Relaxed structures from a DFT study of interstitial H in a stack of amorphous Al2O3 between Mo(110) electrodes with 6.2 more O per nm²

They can include metastable forms and reference structures, such as a clean host or a free molecule. Learned potentials proposed many of the starting structures, and made any amorphous part.

A periodic cell (Al66HMo80O113), relaxed in r2SCAN:
260
Lattice="10.3305 0 0 -0.961 10.8722 0 -0.2995 -0.2662 28.168" pbc="T T T"
Mo 1.62 2.437 0.019
Mo 9.384 2.965 0.03
Mo 6.508 3.813 0.009
Mo 8.809 5.812 0.042
Mo 0.983 7.793 0.004
Mo 6.901 1.108 0.118
Mo 4.264 1.661 0.108
Mo 1.063 5.26 0.111
Mo 3.435 9.919 0.065
Mo 0.834 10.597 0.099
Mo 3.592 7.236 0.185
Mo -0.442 9.558 2.136
Mo 7.278 10.164 2.139
Mo 2.954 0.705 2.223
Mo 7.954 2.01 2.222
Mo 2.692 3.427 2.181
Mo 7.702 4.781 2.197
Mo 5.079 5.432 2.248
Mo 2.44 6.131 2.225
Mo -0.213 6.873 2.235
Mo 7.462 7.513 2.18
Mo 4.848 8.159 2.204
Mo 0.303 1.388 2.257
Mo 5.33 2.714 2.259
Mo 0.013 4.072 2.262
Mo 2.164 8.867 2.281
Mo 4.632 10.815 2.258
Mo 9.414 0.365 4.425
Mo 3.902 4.434 4.448
Mo 6.3 6.48 4.421
Mo 1.006 7.852 4.424
Mo 8.68 8.543 4.443
Mo 6.816 1.037 4.473
Mo 4.156 1.708 4.469
Mo 1.502 2.402 4.455
Mo 9.176 3.108 4.463
Mo 6.551 3.733 4.467
Mo 1.242 5.149 4.461
Mo 8.924 5.809 4.477
Mo 3.651 7.165 4.461
Mo 6.059 9.205 4.466
Mo 3.435 9.871 4.472
Mo 0.766 10.552 4.46
Mo 5.07 5.416 6.635
Mo 7.492 7.548 6.633
Mo -0.447 9.565 6.626
Mo 2.97 0.668 6.722
Mo 0.297 1.404 6.665
Mo 7.993 2.025 6.726
Mo 5.383 2.678 6.692
Mo 2.698 3.398 6.654
Mo 0.034 4.101 6.711
Mo 7.711 4.791 6.691
Mo 2.441 6.114 6.664
Mo -0.228 6.845 6.724
Mo 4.866 8.118 6.713
Mo 2.216 8.824 6.723
Mo 7.243 10.232 6.744
Mo 4.666 10.801 6.795
Mo 8.818 5.962 8.774
Mo 6.147 6.213 8.805
Mo 0.977 7.976 8.808
Mo 9.69 0.507 8.872
Mo 4.221 1.625 8.871
Mo 1.583 2.372 8.908
Mo 9.224 3.312 8.912
Mo 6.632 3.585 8.945
Mo 3.945 4.273 8.866
Mo 1.348 5.113 8.859
Mo 6.033 8.795 8.945
Mo 8.733 8.769 8.92
Mo 0.895 10.539 8.879
Mo 3.549 9.707 8.978
Mo 3.579 7.094 9.078
Mo 6.873 1.125 9.2
O 7.489 7.372 10.036
O 7.152 10.328 10.049
O -0.303 4.99 10.122
O 2.634 1.117 10.197
O 1.722 6.658 10.222
O 5.006 0.349 10.282
O -0.036 2.171 10.288
O 2.33 3.852 10.264
O 4.61 5.699 10.273
O 4.53 8.494 10.519
O 6.519 4.174 10.96
O 7.344 1.424 11.423
Al 0.244 6.523 11.397
Al 3.677 0.379 11.627
Al 2.737 3.282 11.861
Al 5.322 5.17 11.871
Al 7.638 7.345 11.854
Al 7.274 10.73 11.859
Al -0.085 2.176 12.082
Al 7.308 3.041 12.063
O 8.927 6.221 12.136
O 0.464 8.182 12.071
O 8.17 9.01 12.056
O 3.992 2.075 12.168
O 9.882 0.481 12.299
O 5.948 6.833 12.304
O 1.254 10.45 12.337
Al 4.612 8.156 12.431
O 8.988 3.37 12.535
Al -0.474 9.738 12.488
O 3.653 9.916 12.608
O 3.687 4.621 12.652
O 0.895 5.477 12.696
O 3.066 7.301 12.676
Al 1.997 8.826 12.796
O 1.407 2.748 12.9
O 6.077 3.821 13.306
Al 9.55 4.912 13.372
Al 2.481 5.795 13.409
O 6.492 10.374 13.428
Al 4.692 2.66 13.691
Al 4.754 10.433 14.054
O 4.926 8.559 14.208
O 5.629 1.343 14.285
O -0.796 9.589 14.283
O 8.128 5.393 14.392
O 1.752 8.592 14.515
Al 7.761 9.777 14.623
Al 1.724 3.216 14.771
O 0.056 4.081 14.807
O 3.373 2.474 14.867
Al 6.773 4.347 14.921
O 2.241 5.085 15.027
O 7.389 8.051 15.027
O 7.982 3.076 15.434
O -0.203 6.932 15.405
Al 8.36 6.671 15.537
Al 0.19 8.689 15.45
O 3.67 10.49 15.562
H 8.567 0.048 15.716
O 5.894 5.863 15.651
Al 5.616 7.725 15.658
Al 2.856 8.998 15.835
Al 4.672 1.456 15.964
O 5.55 3.384 16.065
Al 0.778 5.574 16.11
O 0.958 2.315 16.222
Al 9.596 3.16 16.255
O 3.893 7.695 16.376
O 1.38 9.276 16.78
Al 7.101 2.625 16.908
O 9.221 9.062 17.011
O 6.144 1.126 17.097
O 6.29 9.024 17.069
O -0.43 4.695 17.174
Al 5.559 4.945 17.224
O 8.083 6.632 17.284
O 1.694 6.406 17.439
O 3.471 1.372 17.462
O 8.755 2.146 17.599
Al 1.735 1.698 17.665
Al 7.779 8.315 17.699
O 7.094 4.217 17.812
Al 3.551 6.677 17.773
O 3.831 4.793 17.887
Al 5.714 10.489 17.879
Al 0.216 9.565 17.998
O 5.4 6.588 18.138
Al 8.669 5.244 18.471
O 1.147 0.314 18.619
O 4.204 9.913 18.585
Al 4.185 0.497 18.828
O 1.673 2.966 18.933
Al 1.126 6.828 19.074
Al 2.954 4.153 19.24
O 7.561 0.313 19.291
Al 8.47 1.929 19.318
O 2.947 7.573 19.276
O -0.539 6.416 19.466
O 7.563 8.188 19.497
O 0.331 8.617 19.477
Al 6.258 6.843 19.632
O 9.262 3.809 19.721
O 7.46 5.646 19.907
O 2.206 10.354 19.885
O 5.118 1.359 19.969
O 2.035 5.474 20.037
Al 3.406 9.097 20.127
Al 0.429 3.035 20.185
O 9.943 1.427 20.327
O 7.173 2.722 20.304
Al 9.16 7.893 20.396
Al 0.552 10.616 20.443
O 3.801 3.509 20.649
Al 6.477 0.388 20.785
O 4.916 6.637 20.769
Al 7.757 4.289 20.932
Al 5.46 2.8 21.03
Al 3.144 6.542 20.976
O 4.754 9.637 21.16
O -0.886 9.782 21.297
O 2.592 8.089 21.685
Al 9.499 0.472 21.834
O 1.961 0.712 21.826
O 1.103 3.505 21.794
O 6.111 4.379 21.863
O 6.911 10.565 21.939
O 6.018 1.52 22.213
Al 2.887 3.778 22.196
O 9.064 7.511 22.194
O 8.872 4.692 22.3
O 3.431 5.468 22.423
Al 5.311 5.898 22.425
O 8.915 2.093 22.474
Al 5.865 9.187 22.462
O 6.256 7.479 22.693
Al -0.359 3.44 22.825
Al -1.004 9.135 23.134
Al 2.975 0.853 23.204
Al 7.364 1.922 23.224
O 3.635 2.555 23.226
Al 8.914 6.122 23.296
Al 2.202 8.526 23.341
O -0.153 0.106 23.499
O 2.835 10.157 23.674
O 0.504 8.559 23.879
O 5.353 9.22 24.18
O 7.078 3.294 24.305
O 0.025 5.779 24.303
O 5.14 5.864 24.322
O 7.926 8.97 24.344
O 0.146 3.012 24.417
O 7.601 6.128 24.453
O 7.374 0.842 24.617
O 2.506 7.288 24.606
Al 6.603 7.686 24.557
Al 0.469 1.245 24.744
O 2.197 1.279 24.766
O 2.558 4.308 24.889
Al 3.486 5.846 25.035
Al 4.128 10.261 24.952
Al 6.45 4.792 25.059
Al 3.523 2.645 25.163
Al 0.687 7.261 25.212
Al 7.53 10.499 25.234
O 4.836 1.127 25.309
Al 0.815 4.446 25.359
Al 6.296 2.135 25.489
O 5.117 3.558 25.764
O 9.898 0.426 26.008
O 1.184 5.975 26.475
O 6.579 7.736 26.458
O -0.369 8.087 26.471
O 4.129 9.441 26.507
O 7.025 4.989 26.817
O 4.055 5.889 26.758
O 7.299 2.307 26.947
O 0.338 3.481 26.86
O 6.759 10.407 26.909
O 2.958 2.626 26.964
Mo 8.377 7.931 27.89
Mo 5.876 6.366 27.97
Mo 5.676 8.933 27.979
Mo 9.368 0.26 28.079
Mo 3.811 4.239 28.143

A periodic cell (Al66HMo80O113), relaxed in r2SCAN:
260
Lattice="10.3305 0 0 -0.961 10.8722 0 -0.2995 -0.2662 28.168" pbc="T T T"
Mo 1.611 2.433 0.02
Mo 9.371 2.955 0.028
Mo 6.495 3.799 0.015
Mo 4.082 4.495 0.006
Mo 8.793 5.803 0.043
Mo 0.97 7.786 0.004
Mo 6.883 1.101 0.123
Mo 4.253 1.658 0.119
Mo 1.052 5.249 0.111
Mo 3.421 9.92 0.066
Mo 0.825 10.598 0.103
Mo 3.575 7.226 0.186
Mo -0.454 9.558 2.135
Mo 7.266 10.165 2.139
Mo 2.941 0.708 2.227
Mo 7.941 2.011 2.225
Mo 2.677 3.43 2.189
Mo 7.688 4.78 2.197
Mo 2.425 6.134 2.229
Mo -0.224 6.874 2.234
Mo 7.45 7.512 2.18
Mo 4.834 8.16 2.203
Mo 0.289 1.39 2.257
Mo 5.318 2.716 2.265
Mo -0.001 4.075 2.264
Mo 5.067 5.435 2.255
Mo 2.153 8.869 2.278
Mo 4.621 10.816 2.262
Mo 9.402 0.374 4.425
Mo 6.29 6.485 4.421
Mo 0.993 7.86 4.424
Mo 8.67 8.55 4.44
Mo 6.803 1.046 4.475
Mo 4.145 1.717 4.473
Mo 1.49 2.412 4.456
Mo 9.164 3.115 4.464
Mo 6.54 3.739 4.472
Mo 3.89 4.441 4.452
Mo 1.228 5.157 4.464
Mo 8.913 5.814 4.476
Mo 3.639 7.173 4.46
Mo 6.048 9.211 4.467
Mo 3.422 9.879 4.47
Mo 0.754 10.56 4.457
Mo 5.062 5.43 6.633
Mo 7.487 7.558 6.63
Mo -0.461 9.577 6.623
Mo 2.954 0.687 6.72
Mo 0.289 1.422 6.66
Mo 7.984 2.039 6.734
Mo 5.373 2.69 6.698
Mo 2.688 3.416 6.657
Mo 0.025 4.114 6.713
Mo 7.706 4.8 6.698
Mo 2.431 6.128 6.662
Mo -0.236 6.858 6.72
Mo 4.853 8.133 6.707
Mo 2.203 8.842 6.717
Mo 7.232 10.244 6.735
Mo 5.615 -0.053 6.795
Mo 8.812 5.979 8.773
Mo 6.148 6.24 8.794
Mo 0.969 7.995 8.798
Mo 9.683 0.545 8.863
Mo 4.212 1.646 8.88
Mo 1.562 2.398 8.917
Mo 9.218 3.32 8.926
Mo 3.931 4.304 8.864
Mo 1.336 5.129 8.861
Mo 6.027 8.819 8.92
Mo 8.713 8.8 8.919
Mo 0.881 10.557 8.868
Mo 6.618 3.604 8.96
Mo 3.534 9.749 8.964
Mo 3.569 7.128 9.064
Mo 6.851 1.174 9.233
O 7.507 7.368 10.037
O 7.216 10.32 9.993
O -0.307 5.018 10.137
O 2.607 1.135 10.185
O 4.612 5.753 10.248
O 1.711 6.682 10.213
O 4.972 0.371 10.296
O -0.05 2.157 10.319
O 2.323 3.876 10.272
O 4.515 8.545 10.435
O 6.509 4.234 10.977
O 7.385 1.454 11.401
Al 0.247 6.508 11.399
Al 3.581 0.397 11.621
Al 7.216 10.644 11.813
Al 2.727 3.332 11.879
Al 5.306 5.271 11.854
Al 7.668 7.362 11.86
Al 7.324 3.076 12.043
O 8.235 9.008 12.029
Al -0.118 2.143 12.117
O 0.455 8.154 12.105
O 3.956 2.083 12.165
O 8.94 6.219 12.171
O 5.984 6.898 12.324
O 1.142 10.456 12.306
O 9.768 0.476 12.42
Al 4.772 8.382 12.405
O 3.216 7.335 12.547
Al -0.521 9.745 12.542
O 9.001 3.39 12.555
O 3.714 4.656 12.636
O 3.457 9.938 12.616
O 0.942 5.499 12.707
Al 2.028 8.791 12.667
O 5.885 9.909 12.673
O 1.4 2.749 12.911
O 6.107 3.791 13.325
Al 9.579 4.923 13.384
Al 2.55 5.89 13.38
Al 4.74 2.62 13.653
Al 4.661 10.426 13.969
O 5.707 1.311 14.251
O 8.154 5.362 14.429
O 1.93 8.358 14.396
O 4.777 8.615 14.397
O -0.683 9.529 14.388
Al 1.775 3.237 14.736
O 0.095 4.108 14.838
O 3.431 2.483 14.855
Al 6.8 4.305 14.924
O 2.289 5.103 14.994
H 8.241 0.058 15.139
O 7.412 8.014 15.126
Al 0.427 8.481 15.227
Al 8.139 9.63 15.341
O 8.02 3.036 15.441
O -0.207 6.868 15.44
O 3.538 10.553 15.509
Al 8.342 6.597 15.621
O 5.971 5.86 15.704
Al 5.623 7.725 15.71
Al 2.993 8.931 15.711
Al 4.683 1.456 15.962
O 5.593 3.367 16.093
Al 0.813 5.506 16.107
O 0.991 2.315 16.187
Al 9.623 3.146 16.261
O 3.924 7.666 16.477
O 1.333 9.157 16.621
Al 7.132 2.595 16.912
O 8.945 9.319 17.007
O 6.167 1.096 17.077
O 6.304 9.064 17.097
O -0.415 4.662 17.209
Al 5.609 4.928 17.256
O 1.717 6.322 17.448
O 8.183 6.663 17.386
O 3.503 1.392 17.483
Al 1.768 1.709 17.625
O 8.783 2.081 17.597
O 7.157 4.198 17.815
Al 3.563 6.636 17.832
Al 7.714 8.291 17.836
Al 0.172 9.552 17.839
O 3.888 4.768 17.927
Al 5.669 10.492 17.929
O 5.455 6.577 18.18
O 1.17 0.292 18.501
Al 8.7 5.197 18.534
O 4.162 9.901 18.61
Al 4.128 0.468 18.862
O 1.692 2.931 18.936
Al 1.096 6.777 19.051
O 0.22 8.491 19.224
O 7.559 0.292 19.315
Al 8.49 1.907 19.33
Al 2.979 4.117 19.255
O 2.925 7.543 19.302
O -0.512 6.295 19.611
O 7.541 8.14 19.6
O 9.264 3.699 19.744
Al 6.258 6.781 19.712
O 7.457 5.577 19.935
O 2.112 10.304 19.879
O 5.085 1.301 20.01
O 2.048 5.427 20.03
Al 0.466 2.998 20.204
Al 3.344 9.073 20.163
O -0.291 1.329 20.314
O 7.149 2.683 20.299
Al 1.433 -0.096 20.387
Al 9.198 7.864 20.41
O 3.799 3.47 20.672
Al 6.467 0.348 20.805
O 4.891 6.579 20.795
Al 7.731 4.231 20.971
Al 3.117 6.505 20.991
Al 5.442 2.75 21.063
O 4.729 9.602 21.172
O -0.821 9.731 21.242
O 2.563 8.057 21.692
Al 9.501 0.41 21.832
O 1.978 0.794 21.788
O 1.099 3.496 21.808
O 6.094 4.331 21.892
O 6.924 10.498 21.925
O 6.043 1.475 22.229
Al 2.881 3.748 22.22
O 9.062 7.49 22.211
O 8.858 4.651 22.313
O 8.921 2.05 22.425
O 3.411 5.439 22.443
Al 5.286 5.856 22.453
Al 5.856 9.144 22.464
O 6.244 7.438 22.693
Al -0.364 3.405 22.831
Al -0.999 9.093 23.148
Al 2.974 0.84 23.189
Al 7.388 1.895 23.233
O 3.661 2.528 23.227
Al 8.91 6.089 23.301
Al 2.19 8.497 23.352
O -0.11 0.062 23.461
O 2.819 10.133 23.658
O 0.5 8.525 23.896
O 5.342 9.196 24.178
O 7.112 3.268 24.307
O 0.022 5.74 24.298
O 5.133 5.846 24.336
O 7.915 8.945 24.341
O 0.132 2.962 24.418
O 7.595 6.099 24.454
O 7.4 0.816 24.615
O 2.503 7.259 24.609
Al 6.593 7.651 24.563
Al 0.472 1.196 24.742
O 2.2 1.255 24.754
O 2.551 4.273 24.874
Al 3.475 5.815 25.049
Al 4.106 10.227 24.952
Al 6.447 4.758 25.062
Al 3.534 2.619 25.164
Al 0.681 7.222 25.221
O 4.846 1.094 25.293
Al 7.505 10.452 25.262
Al 0.811 4.408 25.358
Al 6.301 2.106 25.483
O 5.122 3.526 25.721
O 9.899 0.366 25.993
O 1.186 5.941 26.466
O 6.568 7.722 26.456
O -0.389 8.046 26.465
O 4.106 9.407 26.503
O 7.006 4.971 26.818
O 4.043 5.86 26.766
O 7.287 2.292 26.948
O 0.323 3.466 26.859
O 6.736 10.394 26.919
O 2.959 2.615 26.959
Mo 8.359 7.914 27.889
Mo 5.859 6.349 27.974
Mo 5.656 8.915 27.984
Mo 9.356 0.254 28.081

A periodic cell (Al66HMo80O113), relaxed in HSE06:
260
Lattice="10.3305 0 0 -0.961 10.8722 0 -0.2995 -0.2662 28.168" pbc="T T T"
Mo 1.625 2.44 0.047
Mo 6.523 3.801 0.02
Mo 0.983 7.78 0.035
Mo 6.918 1.134 0.149
Mo 4.266 1.663 0.123
Mo 9.413 2.947 0.06
Mo 1.048 5.27 0.133
Mo 8.825 5.829 0.068
Mo 3.462 9.9 0.102
Mo 0.837 10.604 0.143
Mo 3.619 7.231 0.214
Mo 2.966 0.698 2.22
Mo 7.954 2.005 2.233
Mo 2.704 3.412 2.183
Mo 7.708 4.789 2.21
Mo 5.08 5.411 2.241
Mo 2.449 6.116 2.226
Mo 7.469 7.512 2.199
Mo 4.849 8.153 2.216
Mo -0.426 9.563 2.155
Mo 7.281 10.16 2.159
Mo 0.309 1.386 2.273
Mo 5.334 2.721 2.255
Mo 0.013 4.066 2.266
Mo -0.203 6.875 2.256
Mo 2.165 8.856 2.294
Mo 4.63 10.808 2.266
Mo 9.421 0.365 4.42
Mo 1.511 2.397 4.449
Mo 3.915 4.431 4.433
Mo 6.306 6.481 4.421
Mo 1.014 7.844 4.412
Mo 8.683 8.54 4.45
Mo 6.825 1.043 4.471
Mo 4.163 1.703 4.469
Mo 9.187 3.109 4.462
Mo 6.556 3.731 4.461
Mo 1.255 5.146 4.463
Mo 8.932 5.799 4.476
Mo 3.661 7.156 4.456
Mo 6.064 9.204 4.465
Mo 3.446 9.864 4.464
Mo 0.767 10.545 4.461
Mo 2.704 3.397 6.645
Mo 5.083 5.415 6.626
Mo 2.442 6.102 6.645
Mo 7.502 7.548 6.611
Mo -0.444 9.555 6.606
Mo 2.978 0.66 6.705
Mo 0.299 1.405 6.654
Mo 7.991 2.016 6.701
Mo 5.386 2.675 6.685
Mo 0.036 4.089 6.699
Mo 7.715 4.796 6.678
Mo -0.23 6.84 6.715
Mo 4.871 8.118 6.696
Mo 2.216 8.815 6.714
Mo 7.243 10.227 6.714
Mo 4.664 10.789 6.778
Mo 8.813 5.939 8.736
Mo 9.696 0.491 8.836
Mo 4.215 1.619 8.849
Mo 3.909 4.271 8.844
Mo 1.344 5.106 8.835
Mo 6.128 6.229 8.786
Mo 0.986 7.974 8.772
Mo 0.884 10.549 8.837
Mo 1.592 2.369 8.881
Mo 9.223 3.318 8.88
Mo 6.627 3.57 8.91
Mo 6.022 8.782 8.911
Mo 8.712 8.784 8.882
Mo 3.553 9.708 8.946
Mo 3.577 7.101 9.043
Mo 6.853 1.144 9.167
O 7.492 7.377 9.988
O 7.192 10.297 9.996
O 2.637 1.1 10.148
O -0.307 4.968 10.072
O 4.996 0.339 10.243
O -0.041 2.16 10.239
O 2.318 3.844 10.234
O 4.611 5.696 10.217
O 1.715 6.652 10.178
O 4.505 8.486 10.469
O 6.489 4.155 10.925
O 7.346 1.408 11.364
Al 0.238 6.516 11.367
Al 3.669 0.359 11.594
Al 2.727 3.271 11.834
Al 5.306 5.165 11.827
Al 7.635 7.333 11.806
Al 7.277 10.713 11.811
Al -0.094 2.164 12.037
Al 7.298 3.026 12.014
O 8.164 8.992 12.046
O 3.974 2.056 12.146
O 8.919 6.204 12.095
O 0.46 8.167 12.056
O 9.88 0.467 12.259
O 5.937 6.83 12.254
O 1.253 10.432 12.308
Al 4.599 8.151 12.408
O 8.976 3.352 12.502
Al -0.477 9.722 12.464
O 3.677 4.617 12.611
O 3.65 9.898 12.585
O 0.882 5.466 12.667
O 3.057 7.293 12.665
Al 1.987 8.815 12.785
O 1.393 2.743 12.868
O 6.075 3.798 13.283
Al 9.541 4.895 13.345
Al 2.466 5.782 13.379
O 6.476 10.357 13.374
Al 4.687 2.639 13.665
Al 4.749 10.417 14.035
O 4.924 8.546 14.194
O 5.618 1.328 14.272
O -0.803 9.577 14.26
O 8.127 5.388 14.371
O 1.744 8.595 14.507
Al 7.748 9.754 14.57
O 3.371 2.479 14.846
Al 1.717 3.216 14.755
O 0.048 4.067 14.787
Al 6.771 4.334 14.903
O 2.225 5.086 15.001
O 7.382 8.043 15.032
O 7.984 3.08 15.437
O -0.209 6.933 15.406
Al 0.178 8.692 15.446
Al 8.353 6.658 15.532
O 3.672 10.48 15.55
O 5.906 5.859 15.65
H 8.538 0.023 15.661
Al 5.615 7.724 15.656
Al 2.851 8.993 15.825
Al 4.68 1.447 15.953
O 5.556 3.381 16.061
Al 0.78 5.582 16.105
O 0.967 2.331 16.228
Al 9.598 3.166 16.252
O 3.895 7.697 16.378
O 1.375 9.277 16.769
Al 7.102 2.628 16.907
O 9.227 9.069 17.01
O 6.147 1.124 17.094
O 6.294 9.03 17.081
O -0.427 4.7 17.164
Al 5.569 4.947 17.22
O 8.088 6.63 17.281
O 1.704 6.403 17.443
O 3.476 1.366 17.46
O 8.756 2.151 17.602
Al 1.743 1.705 17.669
Al 7.786 8.315 17.69
O 7.097 4.216 17.814
Al 3.559 6.68 17.781
O 3.844 4.796 17.899
Al 5.719 10.494 17.89
Al 0.224 9.566 18.002
O 5.406 6.587 18.14
Al 8.673 5.245 18.469
O 1.15 0.318 18.622
O 4.216 9.921 18.608
Al 4.191 0.5 18.832
O 1.684 2.966 18.948
Al 1.133 6.828 19.076
Al 2.964 4.158 19.25
O 7.563 0.326 19.301
Al 8.473 1.943 19.324
O 2.959 7.577 19.29
O -0.528 6.405 19.473
O 7.575 8.18 19.491
O 0.332 8.603 19.471
Al 6.269 6.838 19.631
O 9.269 3.804 19.727
O 7.472 5.645 19.909
O 2.201 10.354 19.88
O 5.122 1.365 19.974
O 2.052 5.481 20.042
Al 3.407 9.106 20.145
Al 0.437 3.038 20.197
O 7.178 2.731 20.311
O 9.944 1.436 20.353
Al 9.166 7.884 20.394
Al 0.553 10.641 20.454
O 3.808 3.509 20.66
Al 6.478 0.395 20.794
O 4.938 6.644 20.787
Al 7.765 4.294 20.942
Al 5.471 2.807 21.029
Al 3.162 6.552 20.981
O 4.748 9.651 21.185
O -0.876 9.793 21.305
O 2.605 8.093 21.705
O 1.991 0.722 21.834
O 1.102 3.51 21.807
Al 9.484 0.481 21.852
O 6.121 4.383 21.866
O 6.906 10.565 21.953
O 6.016 1.531 22.218
Al 2.893 3.78 22.2
O 9.053 7.519 22.206
O 8.874 4.701 22.321
O 3.434 5.469 22.424
O 8.89 2.104 22.511
Al 5.309 5.892 22.451
Al 5.851 9.204 22.495
Al -0.36 3.442 22.84
O 6.214 7.492 22.756
Al -1 9.148 23.142
Al 2.968 0.863 23.232
Al 7.331 1.95 23.26
O 3.617 2.572 23.265
Al 8.912 6.133 23.32
Al 2.199 8.528 23.361
O -0.137 0.12 23.496
O 2.828 10.163 23.71
O 0.499 8.555 23.897
O 5.368 9.269 24.222
O 6.991 3.308 24.349
O 0.01 5.789 24.347
O 5.118 5.807 24.342
O 0.141 3.025 24.437
O 7.93 8.996 24.36
O 7.59 6.142 24.476
O 2.499 7.289 24.626
Al 6.624 7.717 24.591
O 7.35 0.867 24.653
Al 0.45 1.25 24.761
O 2.179 1.284 24.788
O 2.557 4.312 24.944
Al 4.123 10.294 24.98
Al 6.444 4.82 25.123
Al 3.478 5.852 25.067
Al 3.49 2.641 25.203
Al 0.683 7.269 25.248
O 4.812 1.167 25.321
Al 7.492 10.507 25.267
Al 0.809 4.452 25.396
Al 6.282 2.146 25.555
O 9.872 0.431 26.015
O 5.113 3.576 25.951
O 1.191 5.984 26.512
O 6.589 7.751 26.49
O -0.368 8.089 26.515
O 4.145 9.514 26.547
O 4.074 5.92 26.779
O 0.335 3.479 26.897
O 7.057 5.007 26.867
O 7.333 2.315 26.977
O 2.939 2.619 27.001
O 6.767 10.418 26.958
Mo 8.4 7.922 27.926
Mo 5.889 6.395 27.998
Mo 5.682 8.941 28.009
Mo 9.376 0.284 28.088
Mo 3.869 4.249 28.091
